Relaxed structures from a DFT study of TaBr adsorbed on Si-terminated TaSi2(10-12)

They can include metastable forms and reference structures, such as a clean host or a free molecule. Learned potentials proposed many of the starting structures, and made any amorphous part.

A slab (BrSi60Ta28), relaxed in rev-vdW-DF2 with the first 45 atoms held:
89
Lattice="14.3049 0 0 -4.6427 10.6756 0 0 0 25" pbc="T T F"
Si 10.787 1.638 6
Si 6.519 2.264 6.038
Si -0.298 5.197 6
Si 9.74 5.822 6.038
Si 2.923 8.755 6
Si -1.344 9.381 6.038
Si 13.721 0.529 6.488
Si 2.636 4.087 6.488
Si 5.857 7.646 6.488
Ta 8.317 0.564 6.88
Si 4.068 1.101 6.86
Ta 11.538 4.123 6.88
Si 7.289 4.66 6.86
Ta 0.454 7.681 6.88
Si 10.509 8.218 6.86
Ta 0.257 3.004 7.31
Ta 3.478 6.563 7.31
Ta 6.698 10.121 7.31
Ta 1.67 0.107 7.74
Ta 4.891 3.665 7.74
Ta 8.112 7.224 7.74
Si 9.069 3.049 7.759
Si -2.015 6.607 7.759
Si 1.205 10.166 7.759
Si 12.182 1.921 8.132
Si 1.098 5.48 8.132
Si 4.319 9.038 8.132
Si 6.761 2.045 8.581
Si 2.493 2.671 8.62
Si 9.981 5.604 8.581
Si 5.714 6.229 8.62
Si -1.103 9.162 8.581
Si 8.935 9.788 8.62
Si 9.695 0.936 9.069
Si -1.389 4.494 9.069
Si 1.831 8.053 9.069
Si 0.042 1.508 9.442
Si 3.263 5.067 9.442
Si 6.483 8.625 9.442
Ta 4.291 0.971 9.461
Ta 7.512 4.53 9.461
Ta 10.733 8.088 9.461
Ta 10.536 3.411 9.891
Ta -0.548 6.97 9.891
Ta 2.672 10.528 9.891
Ta 11.953 0.485 10.294
Si 5.039 3.439 10.312
Ta 0.859 4.076 10.317
Si 8.27 6.996 10.31
Ta 4.085 7.645 10.319
Si -2.815 10.554 10.311
Si 8.161 2.312 10.699
Si 11.398 5.885 10.721
Si 0.32 9.438 10.706
Si 12.786 3.086 11.18
Si 1.694 6.652 11.182
Si 9.158 9.563 11.236
Si 4.902 10.174 11.171
Si 2.703 2.459 11.261
Si 5.92 6.017 11.262
Si 5.654 1.355 11.712
Si 8.882 4.915 11.71
Si -2.218 8.467 11.721
Ta 0.285 1.405 12.023
Si 10.347 1.887 11.953
Ta 3.509 4.971 12.028
Ta 6.746 8.526 12.016
Si -0.699 5.483 12.215
Si 2.543 9.05 12.252
Ta 3.329 0.227 12.385
Ta 6.542 3.789 12.402
Ta 9.757 7.345 12.394
Ta 0.039 8.029 12.849
Ta 7.944 0.945 12.886
Ta 11.116 4.412 12.854
Si 12.18 0.32 12.952
Si 1.13 3.853 12.952
Si 4.356 7.439 12.956
Si 4.154 2.674 13.244
Si 7.381 6.234 13.235
Si -3.734 9.794 13.23
Si 12.849 2.643 13.614
Si 1.698 6.231 13.593
Si -2.233 6.853 13.629
Si 5.13 9.936 13.598
Si 0.998 10.434 13.623
Si 8.723 3.34 13.713
Ta 10.532 1.729 14.501
Br 10.831 1.39 16.909

A slab (BrSi60Ta28), relaxed in rev-vdW-DF2 with the first 45 atoms held:
89
Lattice="14.3049 0 0 -4.6427 10.6756 0 0 0 25" pbc="T T F"
Si 10.787 1.638 6
Si 6.519 2.264 6.038
Si -0.298 5.197 6
Si 9.74 5.822 6.038
Si 2.923 8.755 6
Si -1.344 9.381 6.038
Si 13.721 0.529 6.488
Si 2.636 4.087 6.488
Si 5.857 7.646 6.488
Ta 8.317 0.564 6.88
Si 4.068 1.101 6.86
Ta 11.538 4.123 6.88
Si 7.289 4.66 6.86
Ta 0.454 7.681 6.88
Si 10.509 8.218 6.86
Ta 0.257 3.004 7.31
Ta 3.478 6.563 7.31
Ta 6.698 10.121 7.31
Ta 1.67 0.107 7.74
Ta 4.891 3.665 7.74
Ta 8.112 7.224 7.74
Si 9.069 3.049 7.759
Si -2.015 6.607 7.759
Si 1.205 10.166 7.759
Si 12.182 1.921 8.132
Si 1.098 5.48 8.132
Si 4.319 9.038 8.132
Si 6.761 2.045 8.581
Si 2.493 2.671 8.62
Si 9.981 5.604 8.581
Si 5.714 6.229 8.62
Si -1.103 9.162 8.581
Si 8.935 9.788 8.62
Si 9.695 0.936 9.069
Si -1.389 4.494 9.069
Si 1.831 8.053 9.069
Si 0.042 1.508 9.442
Si 3.263 5.067 9.442
Si 6.483 8.625 9.442
Ta 4.291 0.971 9.461
Ta 7.512 4.53 9.461
Ta 10.733 8.088 9.461
Ta 10.536 3.411 9.891
Ta -0.548 6.97 9.891
Ta 2.672 10.528 9.891
Ta 11.94 0.509 10.295
Si 5.054 3.463 10.315
Ta 0.862 4.065 10.327
Si 8.27 7.006 10.311
Ta 4.08 7.626 10.302
Si -2.822 10.556 10.307
Si 8.183 2.317 10.697
Si 11.399 5.884 10.697
Si 0.323 9.431 10.7
Si 2.74 2.448 11.113
Si 12.777 3.058 11.166
Si 1.702 6.618 11.185
Si 4.913 10.197 11.172
Si 5.919 6.045 11.263
Si 9.143 9.588 11.27
Si 5.677 1.372 11.607
Si 8.888 4.928 11.706
Si -2.219 8.482 11.713
Ta 0.316 1.408 12.045
Ta 3.512 4.937 12.032
Ta 6.737 8.536 12.03
Si 10.397 1.908 12.208
Si -0.734 5.496 12.169
Si 2.546 9.042 12.194
Ta 6.59 3.807 12.345
Ta 3.333 0.219 12.38
Ta 9.769 7.354 12.379
Ta 11.139 4.464 12.838
Ta 0.047 7.997 12.819
Si 12.226 0.293 12.936
Ta 7.891 0.919 12.872
Si 1.092 3.853 13
Si 4.35 7.351 12.955
Si 7.378 6.222 13.234
Si -3.702 9.77 13.257
Si 3.15 2.605 13.444
Si 12.833 2.698 13.584
Si 8.896 3.308 13.635
Si 1.625 6.161 13.605
Si -2.217 6.874 13.624
Si 4.881 9.727 13.579
Si 0.904 10.229 13.752
Ta 5.504 2.014 14.166
Br 5.763 2.796 16.469
